Relaxed surfaces of Mg6Cu16Si7 (Fm-3m)

Miller indices refer to the conventional cell with roughly a = 11.5 Å. A slab's termination, or an adsorbate's site, needn't be the most stable one. Unless it was free, the lattice is the bulk crystal's, which may come from another functional.

A (111) slab (32 Cu, 12 Mg and 14 Si atoms), relaxed in PBEsol with the first 22 atoms held:
58
Lattice="8.1715 0 0 -4.0858 7.0768 0 0 0 26.4864" pbc="T T F"
Si 4.086 0 11.297
Si -2.043 3.538 11.297
Si 2.043 3.538 11.297
Cu 4.086 2.359 12.231
Cu 0 3.172 12.418
Cu -1.339 5.491 12.418
Cu 1.339 5.491 12.418
Mg 1.663 0.96 12.654
Mg 6.509 0.96 12.654
Mg 4.086 5.157 12.654
Cu 4.086 0.094 13.832
Cu 2.125 3.491 13.832
Cu 6.047 3.491 13.832
Si 0 2.359 14.633
Si 4.086 2.359 14.633
Cu 0 4.718 14.604
Si -2.043 5.897 14.633
Si 2.043 5.897 14.633
Cu 0 0 14.661
Cu 2.125 1.227 15.433
Cu 6.047 1.227 15.433
Cu 4.086 4.623 15.433
Cu 0 2.435 7.508
Cu -1.977 5.859 7.508
Cu 1.977 5.859 7.508
Cu 0 0 7.705
Si 2.015 1.164 7.898
Si 6.156 1.164 7.898
Si 4.086 4.749 7.898
Cu 4.086 2.359 8.012
Si 0 4.718 8.003
Cu -1.983 3.573 8.678
Cu 1.983 3.573 8.678
Cu 0 7.008 8.678
Mg 0 1.894 10.011
Mg -2.446 6.13 10.011
Mg 2.446 6.13 10.011
Cu 2.735 1.579 10.143
Cu 5.436 1.579 10.143
Cu 4.086 3.918 10.143
Cu 0 4.718 10.379
Mg -1.66 3.76 16.59
Mg 1.66 3.76 16.59
Mg 0 6.634 16.59
Cu 0 1.555 16.813
Cu -2.739 6.299 16.813
Cu 2.739 6.299 16.813
Cu 4.086 2.359 17.014
Si 1.993 1.151 18.106
Si 6.178 1.151 18.106
Si 4.086 4.775 18.106
Cu 0 0 18.733
Cu 4.086 0.772 18.991
Cu 2.711 3.152 18.991
Cu 5.46 3.152 18.991
Mg 0 2.863 19.251
Mg -1.606 5.645 19.251
Mg 1.606 5.645 19.251

A (110) slab (48 Cu, 18 Mg and 21 Si atoms), relaxed in PBEsol with the first 29 atoms held:
87
Lattice="8.1715 0 0 0 11.5563 0 0 0 25.2385" pbc="T T F"
Si 0 0 11.246
Si 4.086 0 11.246
Cu 2.125 1.387 11.246
Cu 6.047 1.387 11.246
Mg 4.086 3.427 11.246
Cu 1.339 3.836 11.246
Cu 6.833 3.836 11.246
Si 0 5.778 11.246
Cu 1.339 7.721 11.246
Cu 6.833 7.721 11.246
Mg 4.086 8.13 11.246
Cu 2.125 10.17 11.246
Cu 6.047 10.17 11.246
Cu 0 1.942 12.585
Cu 0 9.614 12.585
Mg 2.423 5.778 12.909
Mg 5.749 5.778 12.909
Cu 4.086 1.387 13.207
Cu 4.086 10.17 13.207
Si 2.043 2.889 13.289
Si 6.129 2.889 13.289
Si 2.043 8.667 13.289
Si 6.129 8.667 13.289
Cu 0 4.391 13.37
Cu 0 7.165 13.37
Mg 1.663 0 13.669
Mg 6.509 0 13.669
Cu 4.086 3.836 13.993
Cu 4.086 7.721 13.993
Si 4.086 0 7.067
Mg 0 2.607 7.092
Si 0 5.778 7.132
Mg 0 8.95 7.092
Cu 2.787 1.959 7.163
Cu 5.384 1.959 7.163
Si 4.086 5.778 7.236
Cu 2.787 9.597 7.163
Cu 5.384 9.597 7.163
Cu 1.992 4.513 7.318
Cu 6.18 4.513 7.318
Cu 1.992 7.044 7.318
Cu 6.18 7.044 7.318
Cu 4.086 3.78 8.432
Cu 4.086 7.776 8.432
Mg 1.661 0 8.704
Mg 6.51 0 8.704
Si 2.015 2.889 9.156
Si 6.157 2.889 9.156
Cu 0 4.448 9.185
Cu 0 7.109 9.185
Si 2.015 8.668 9.156
Si 6.157 8.668 9.156
Cu 4.086 1.356 9.319
Cu 4.086 10.2 9.319
Mg 2.483 5.778 9.687
Mg 5.689 5.778 9.687
Cu 0 1.923 9.872
Cu 0 9.633 9.872
Cu 2.725 1.945 15.324
Cu 5.446 1.945 15.324
Mg 0 2.318 15.325
Cu 1.962 4.365 15.306
Cu 6.209 4.365 15.306
Cu 1.962 7.192 15.306
Cu 6.209 7.192 15.306
Mg 0 9.238 15.325
Cu 2.725 9.612 15.324
Cu 5.446 9.612 15.324
Si 4.086 0 15.414
Si 0 5.778 15.358
Si 4.086 5.778 15.369
Cu 4.086 3.853 16.771
Cu 4.086 7.703 16.771
Cu 0 4.311 17.216
Cu 0 7.245 17.216
Mg 1.741 0 17.28
Mg 6.431 0 17.28
Cu 4.086 1.428 17.363
Si 2.03 2.885 17.442
Si 6.142 2.885 17.442
Si 2.03 8.672 17.442
Si 6.142 8.672 17.442
Cu 4.086 10.129 17.363
Mg 2.272 5.778 17.67
Mg 5.899 5.778 17.67
Cu 0 1.947 17.97
Cu 0 9.61 17.97

A (331) slab (64 Cu, 24 Mg and 28 Si atoms), relaxed in PBEsol with the first 44 atoms held:
116
Lattice="8.1715 0 0 4.0858 17.8095 0 0 0 25.0411" pbc="T T F"
Si 4.086 7.499 10.714
Si 8.172 7.499 10.714
Si 6.129 16.403 10.714
Si 10.214 16.403 10.714
Cu 1.961 6.149 11.032
Cu 6.21 6.149 11.032
Mg 6.509 13.504 11.007
Mg 9.834 13.504 11.007
Cu 4.086 14.96 11.138
Mg 8.172 4.164 11.5
Cu 2.747 3.765 11.594
Cu 5.425 3.765 11.594
Cu 4.086 9.696 11.571
Cu 8.172 15.644 11.616
Cu 4.086 12.26 11.774
Si 4.086 1.875 12.039
Si 6.129 10.779 12.039
Si 10.214 10.779 12.039
Cu 8.172 9.298 12.304
Cu 4.086 5.915 12.462
Cu 8.172 11.862 12.507
Cu 6.833 17.794 12.485
Cu 9.51 17.794 12.485
Mg 4.086 17.395 12.579
Cu 8.172 6.599 12.941
Cu 6.047 15.41 13.047
Cu 10.296 15.41 13.047
Mg 2.423 8.055 13.072
Mg 5.749 8.055 13.072
Si 2.043 5.155 13.365
Si 6.129 5.155 13.365
Si 4.086 14.06 13.365
Si 8.172 14.06 13.365
Mg 1.663 2.256 13.658
Mg 6.509 2.256 13.658
Cu 6.047 12.71 13.683
Cu 10.296 12.71 13.683
Cu 4.086 3.712 13.789
Cu 6.833 10.327 14.245
Cu 9.51 10.327 14.245
Mg 4.086 10.725 14.151
Cu 8.172 16.258 14.222
Cu 8.172 4.395 14.267
Cu 4.086 1.012 14.425
Cu 8.171 10.652 7.319
Cu 4.085 11.152 7.825
Mg 6.548 12.716 7.83
Mg 9.795 12.715 7.83
Si 6.149 9.821 8.01
Si 10.193 9.82 8.013
Si 4.086 0.867 8.11
Cu 2.109 2.135 8.099
Cu 6.061 2.137 8.101
Si 8.171 0.968 8.159
Mg 2.28 6.965 8.408
Mg 5.892 6.966 8.407
Cu 8.171 8.464 8.534
Cu 6.18 17.498 8.529
Cu 10.163 17.499 8.531
Mg 8.171 15.554 8.698
Cu 8.172 3.226 8.787
Cu 4.087 8.975 8.878
Cu 5.47 15.012 8.92
Cu 10.874 15.013 8.92
Cu 8.172 5.681 9.198
Si 4.085 13.147 9.198
Si 2.032 4.252 9.281
Si 6.141 4.254 9.281
Cu 4.085 2.777 9.606
Cu 4.086 17.085 9.749
Cu 4.086 5.312 9.804
Cu 2.743 11.225 9.868
Cu 5.429 11.226 9.867
Mg 8.172 10.828 9.96
Cu 4.087 0.075 10.345
Cu 6.2 8.865 10.415
Cu 10.143 8.864 10.415
Mg 1.606 1.513 10.564
Mg 6.566 1.514 10.565
Si 8.171 8.43 14.725
Si 6.146 17.357 14.728
Si 10.199 17.356 14.724
Cu 4.088 15.844 14.931
Cu 6.814 6.517 15.108
Cu 9.527 6.514 15.109
Cu 8.172 12.445 15.075
Mg 4.085 6.218 15.154
Cu 8.172 0.589 15.293
Cu 4.087 13.207 15.505
Mg 6.508 14.663 15.782
Mg 9.837 14.663 15.78
Cu 2.093 4.114 15.854
Cu 6.077 4.115 15.852
Si 8.17 2.8 16.041
Si 4.087 2.761 16.058
Cu 2.091 1.518 16.21
Cu 6.08 1.517 16.209
Si 6.197 11.635 16.168
Si 10.147 11.635 16.17
Cu 8.171 10.211 16.373
Mg 2.377 8.857 16.557
Mg 5.794 8.854 16.554
Cu 4.086 11.023 16.844
Cu 8.17 5.051 16.892
Cu 5.406 16.92 16.903
Cu 10.941 16.92 16.903
Mg 8.173 17.482 16.854
Cu 8.172 7.526 16.98
Cu 4.084 4.765 17.291
Si 2.051 6.157 17.358
Si 6.117 6.156 17.356
Si 4.09 15.083 17.444
Cu 4.085 7.161 17.699
Cu 5.372 13.17 17.661
Cu 10.973 13.173 17.66
Mg 8.172 12.697 17.807

A (311) slab (48 Cu, 18 Mg and 21 Si atoms), relaxed in PBEsol with the first 31 atoms held:
87
Lattice="8.1715 0 0 -4.0858 13.551 0 0 0 25.9296" pbc="T T F"
Mg 0 6.389 11.029
Cu 4.086 8.722 11.062
Mg -1.663 13.279 11.677
Mg 1.663 13.279 11.677
Cu 4.086 4.545 11.801
Cu 0 9.048 11.83
Cu -2.125 10.496 11.899
Cu 2.125 10.496 11.899
Cu 0 3.745 12.038
Si 0 1.232 12.387
Si -2.043 8.007 12.387
Si 2.043 8.007 12.387
Cu 4.086 12.27 12.735
Cu 1.961 5.519 12.874
Cu 6.21 5.519 12.874
Cu 4.086 6.967 12.943
Cu 0 11.47 12.972
Mg 2.423 2.736 13.096
Mg 5.749 2.736 13.096
Cu 0 7.293 13.711
Mg 4.086 9.626 13.744
Cu 1.339 0.404 14.143
Cu 6.833 0.404 14.143
Si 0 4.928 14.129
Si 4.086 4.928 14.129
Cu -1.339 9.452 14.114
Cu 1.339 9.452 14.114
Si -2.043 11.703 14.129
Si 2.043 11.703 14.129
Mg 4.086 0.229 14.514
Cu 0 2.562 14.547
Si 0.003 3.842 7.277
Mg -1.73 5.793 8.164
Mg 1.734 5.792 8.163
Cu 0 1.686 8.3
Cu 2.009 3.119 8.476
Cu 6.165 3.122 8.475
Si 4.088 7.421 8.713
Cu 4.084 9.756 8.774
Si 2.034 0.578 8.894
Si 6.14 0.576 8.894
Cu 4.087 4.815 9.221
Cu 0.001 13.078 9.257
Cu -2.11 11.756 9.534
Cu 2.11 11.755 9.533
Cu 0.001 4.095 9.636
Mg -1.678 8.884 9.595
Mg 1.678 8.884 9.596
Mg 4.087 2.204 10.014
Cu 4.086 13.441 10.1
Si 0 11.029 10.483
Si 2.089 4.313 10.622
Si 6.084 4.313 10.622
Cu 2.787 6.585 10.61
Cu 5.385 6.584 10.611
Si 4.085 11.119 10.622
Cu 1.352 2.034 10.654
Cu 6.819 2.035 10.653
Mg 2.418 7.136 15.166
Mg 5.754 7.136 15.166
Cu 4.087 2.885 15.336
Cu 1.963 4.382 15.326
Cu 6.208 4.384 15.327
Cu 0.001 11.174 15.443
Cu 4.086 11.952 15.379
Si -0.001 8.666 15.894
Si 2.013 1.816 15.994
Si 6.16 1.814 15.998
Cu 0.001 6.185 16.09
Cu 0 0.7 16.346
Cu -1.871 12.948 16.286
Cu 1.87 12.947 16.285
Cu 4.087 5.314 16.525
Mg -2.41 10.282 16.726
Mg 2.412 10.282 16.727
Cu 4.086 1.05 17.076
Mg 0 3.521 17.226
Cu 2.808 3.38 17.507
Cu 5.366 3.381 17.508
Si 2.032 5.591 17.614
Si 6.141 5.591 17.617
Cu -1.39 7.857 17.623
Cu 1.392 7.858 17.623
Si 0.001 12.257 17.595
Cu 0 9.981 17.823
Mg 4.087 7.682 17.872
Cu 0.001 5.98 18.558
